Relaxed structures from a DFT study of Ti(OiPr)4 adsorbed on bare anatase TiO2(101)

They can include metastable forms and reference structures, such as a clean host or a free molecule. Learned potentials proposed many of the starting structures, and made any amorphous part.

A slab (C12H28O164Ti81), relaxed in r2SCAN+rVV10 with the first 60 atoms held:
285
Lattice="15.2732 0 0 -6.3596 12.6643 0 0 0 37" pbc="T T F"
O 1.022 1.132 5
O 8.659 1.132 5
O -1.777 3.665 5
O 5.859 3.665 5
O 3.06 6.198 5
O 10.697 6.198 5
O 0.261 8.731 5
O 7.897 8.731 5
O -2.538 11.264 5
O 5.098 11.264 5
O 3.832 1.424 5.66
O 11.469 1.424 5.66
O 1.033 3.957 5.66
O 8.669 3.957 5.66
O -1.767 6.49 5.66
O 5.87 6.49 5.66
O 3.071 9.023 5.66
O 10.707 9.023 5.66
O 0.272 11.556 5.66
O 7.908 11.556 5.66
Ti 2.092 2.314 5.878
Ti 9.729 2.314 5.878
Ti -0.707 4.847 5.878
Ti 6.929 4.847 5.878
Ti -3.506 7.38 5.878
Ti 4.13 7.38 5.878
Ti 1.331 9.913 5.878
Ti 8.968 9.913 5.878
Ti -1.468 12.445 5.878
Ti 6.168 12.445 5.878
Ti 0.23 0.257 6.408
Ti 7.866 0.257 6.408
O 6.208 1.238 6.402
O 13.845 1.238 6.402
Ti 5.067 2.79 6.408
Ti 12.704 2.79 6.408
O 3.409 3.77 6.402
O 11.046 3.77 6.402
Ti 2.268 5.323 6.408
Ti 9.905 5.323 6.408
O 0.61 6.303 6.402
O 8.247 6.303 6.402
Ti -0.531 7.856 6.408
Ti 7.105 7.856 6.408
O -2.189 8.836 6.402
O 5.447 8.836 6.402
Ti -3.331 10.389 6.408
Ti 4.306 10.389 6.408
O -4.988 11.369 6.402
O 2.648 11.369 6.402
O 1.455 1.611 7.378
O 9.092 1.611 7.378
O -1.344 4.144 7.378
O 6.293 4.144 7.378
O 3.494 6.676 7.378
O 11.13 6.676 7.378
O 0.694 9.209 7.378
O 8.331 9.209 7.378
O -2.105 11.742 7.378
O 5.532 11.742 7.378
O 4.783 2.475 8.447
O 1.985 5.008 8.445
O -0.814 7.54 8.449
O 6.823 7.537 8.45
O -3.616 10.074 8.45
O 4.023 10.073 8.449
O 8.855 12.606 8.448
O 12.412 2.472 8.461
O 9.619 4.999 8.46
O 1.22 12.602 8.454
Ti 1.111 1.242 9.321
Ti 8.749 1.23 9.295
Ti -1.699 3.758 9.321
Ti 5.961 3.769 9.318
Ti 3.162 6.301 9.319
Ti 10.779 6.289 9.32
Ti 0.36 8.831 9.318
Ti 7.995 8.838 9.321
Ti -2.449 11.373 9.318
Ti 5.195 11.373 9.32
O 2.78 0.268 9.383
O 10.416 0.267 9.389
O -0.022 2.8 9.386
O 7.622 2.793 9.388
O 4.827 5.333 9.384
O 12.454 5.33 9.39
O 2.027 7.866 9.382
O 9.661 7.864 9.387
O -0.778 10.396 9.383
O 6.861 10.399 9.383
O 5.188 0.113 9.92
O 12.823 0.113 9.931
O 2.388 2.647 9.921
O 10.024 2.641 9.941
O -0.41 5.18 9.915
O 7.231 5.173 9.929
O -3.207 7.71 9.923
O 4.433 7.71 9.93
O 1.631 10.243 9.922
O 9.267 10.245 9.926
Ti 4.04 1.665 9.983
Ti 11.674 1.658 10.027
Ti 1.237 4.202 9.981
Ti 8.883 4.184 10.024
Ti -1.556 6.726 9.988
Ti 6.09 6.727 9.989
Ti -4.347 9.253 9.989
Ti 3.287 9.26 9.987
Ti 0.464 11.771 10.014
Ti 8.123 11.793 9.988
O 0.399 0.453 10.844
O 8.04 0.451 10.84
O 5.246 2.985 10.843
O 2.441 5.518 10.838
O -0.357 8.058 10.846
O 7.283 8.05 10.845
O -3.148 10.584 10.846
O 4.483 10.588 10.845
O 12.871 2.983 10.856
O 10.073 5.511 10.853
O 3.773 1.347 11.941
O 0.963 3.892 11.945
O -1.819 6.419 11.948
O 2.998 8.96 11.945
O 11.396 1.34 11.991
O 8.592 3.876 11.991
O 5.82 6.408 11.956
O 10.646 8.961 11.95
O 0.197 11.475 11.972
O 7.833 11.488 11.956
Ti 7.769 0.148 12.723
Ti 0.11 0.152 12.811
Ti 4.978 2.676 12.797
Ti 12.571 2.652 12.819
Ti 2.174 5.202 12.799
Ti 9.775 5.182 12.817
Ti -0.621 7.737 12.802
Ti 7.004 7.745 12.81
Ti -3.442 10.291 12.803
Ti 4.207 10.287 12.801
O 6.622 1.69 12.884
O 14.242 1.693 12.88
O 3.829 4.229 12.859
O 11.445 4.217 12.885
O 1.023 6.759 12.869
O 8.655 6.755 12.879
O -1.775 9.297 12.892
O 5.864 9.298 12.862
O -4.586 11.826 12.869
O 3.056 11.827 12.883
O 1.379 1.546 13.388
O 9.022 1.536 13.433
O -1.418 4.072 13.411
O 3.434 6.603 13.39
O 11.064 6.604 13.38
O 0.626 9.131 13.444
O 8.268 9.135 13.414
O -2.18 11.671 13.438
Ti 3.04 0.58 13.462
Ti 0.241 3.115 13.469
O 6.222 4.057 13.461
Ti -2.556 5.627 13.462
Ti 5.1 5.632 13.478
Ti 2.304 8.162 13.467
Ti 9.936 8.15 13.466
Ti 7.133 10.696 13.481
O 5.454 11.664 13.46
Ti 10.668 0.555 13.578
Ti 7.888 3.076 13.579
Ti -0.552 10.652 13.567
O 4.212 1.882 14.326
O 1.432 4.4 14.337
O -1.379 6.947 14.342
O 6.271 6.935 14.35
O -4.155 9.464 14.346
O 3.491 9.451 14.332
O 0.697 12.027 14.317
O 11.861 1.871 14.379
O 9.069 4.403 14.378
O 8.298 12.009 14.351
O 2.699 0.24 15.403
O -0.07 2.733 15.416
O 4.744 5.293 15.424
O 12.389 5.303 15.399
O 2.012 7.781 15.408
O 9.64 7.794 15.401
O 6.823 10.321 15.425
O 10.321 0.228 15.507
O 7.593 2.704 15.512
O -0.791 10.392 15.534
Ti 0.39 11.688 16.122
O 5.622 0.607 16.311
Ti 3.976 1.558 16.342
Ti -1.6 6.667 16.346
O 2.077 10.725 16.316
O 13.241 0.585 16.402
Ti 11.56 1.559 16.407
O 2.814 3.127 16.372
O 10.448 3.127 16.435
Ti 1.157 4.085 16.381
Ti 8.776 4.08 16.415
O 0.028 5.653 16.365
O 7.661 5.655 16.395
Ti 5.999 6.623 16.392
O 4.867 8.178 16.396
Ti -4.417 9.216 16.352
Ti 3.194 9.181 16.353
O 9.687 10.733 16.371
Ti 8.018 11.706 16.398
O -2.716 8.265 16.477
Ti -0.725 2.047 16.914
Ti 4.11 4.581 16.916
Ti 11.781 4.595 16.903
Ti 1.356 7.106 16.91
Ti 8.998 7.11 16.901
Ti 6.188 9.61 16.915
Ti -4.279 12.201 16.91
Ti 6.886 2.038 17.108
O 5.171 2.939 17.145
O 12.831 2.946 17.134
O -0.34 7.996 17.104
O 7.241 7.987 17.149
O 4.447 10.511 17.146
O -3.221 10.595 17.129
Ti 3.373 12.125 17.105
O 7.92 0.32 17.234
O 0.335 0.4 17.168
O 2.385 5.451 17.178
O 10.044 5.482 17.162
Ti -1.53 9.57 17.4
O 3.184 0.703 17.776
O 0.36 3.224 17.794
O 5.21 5.739 17.805
O -2.399 5.771 17.762
O 2.407 8.316 17.785
O 10.033 8.335 17.764
O 7.231 10.82 17.808
O 10.847 0.712 17.858
O 8.002 3.283 17.865
O -0.208 11.026 17.977
H -3.419 7.675 18.956
O 6.507 1.272 19.056
O -1.943 9.069 19.052
O 2.662 11.688 19.06
Ti 0.796 12.139 19.077
H 6.011 3.187 19.527
H 4.639 11.476 19.48
H 3.983 1.819 19.748
C -2.844 8.184 19.732
H 3.448 9.3 19.815
H -1.304 6.682 19.898
H -4.324 9.731 19.968
C 3.7 11.429 20.039
C 6.074 2.231 20.057
C -2.075 7.136 20.519
H 10.198 0.838 20.58
C 4.702 1.849 20.566
C -3.787 9.011 20.584
C 3.547 10.037 20.613
H 8.092 2.626 20.675
O 0.427 11.669 20.736
H -2.767 6.344 20.811
H 4.728 0.864 21.031
C 7.138 2.355 21.128
H 10.751 8.356 21.056
C 3.711 12.537 21.071
H 0.714 9.092 21.19
H 4.427 9.794 21.213
H 4.367 2.576 21.309
H -0.981 9.543 21.288
H 2.67 9.97 21.257
H -1.623 7.545 21.421
H -3.244 9.543 21.369
H 2.782 12.548 21.644
H 7.254 1.418 21.673
H 6.858 3.136 21.838
C -0.027 9.6 21.807
H 4.541 12.389 21.765
C 0.319 11.058 22.012
H -1.708 11.681 22.393
H 1.3 11.158 22.496
H -0.104 9.085 22.767
C -0.724 11.768 22.856
H 5.871 0.16 22.984
H -0.766 11.304 23.843

The free adsorbate (C12H28O4Ti), relaxed in r2SCAN+rVV10:
45
C12H28O4Ti
Ti 0.139 -0.072 -0.092
C 2.142 2.881 0.429
C 2.688 1.484 0.671
C 3.469 1.387 1.97
O 1.632 0.546 0.71
H 1.559 2.914 -0.492
H 1.493 3.173 1.258
H 2.956 3.605 0.355
H 3.35 1.209 -0.164
H 2.824 1.65 2.811
H 3.835 0.372 2.121
H 4.323 2.068 1.958
C -1.692 3.45 -0.5
C -2.026 1.988 -0.742
C -2.847 1.785 -2.004
O -0.827 1.247 -0.853
H -1.1 3.562 0.409
H -1.115 3.844 -1.339
H -2.604 4.041 -0.397
H -2.591 1.603 0.12
H -3.053 0.726 -2.16
H -3.796 2.321 -1.938
H -2.295 2.157 -2.87
C -2.746 -1.927 0.067
C -1.846 -1.909 1.293
C -2.622 -1.657 2.573
O -0.854 -0.909 1.161
H -3.487 -2.725 0.141
H -3.273 -0.974 -0.021
H -2.157 -2.083 -0.839
H -1.33 -2.876 1.372
H -3.142 -0.698 2.511
H -1.947 -1.628 3.429
H -3.361 -2.444 2.737
C 1.14 -3.472 -0.681
C 1.455 -2.331 -1.636
C 2.899 -1.871 -1.522
O 0.579 -1.249 -1.393
H 1.769 -4.34 -0.889
H 0.095 -3.771 -0.776
H 1.317 -3.156 0.351
H 1.266 -2.664 -2.665
H 3.585 -2.685 -1.764
H 3.088 -1.042 -2.206
H 3.104 -1.532 -0.503
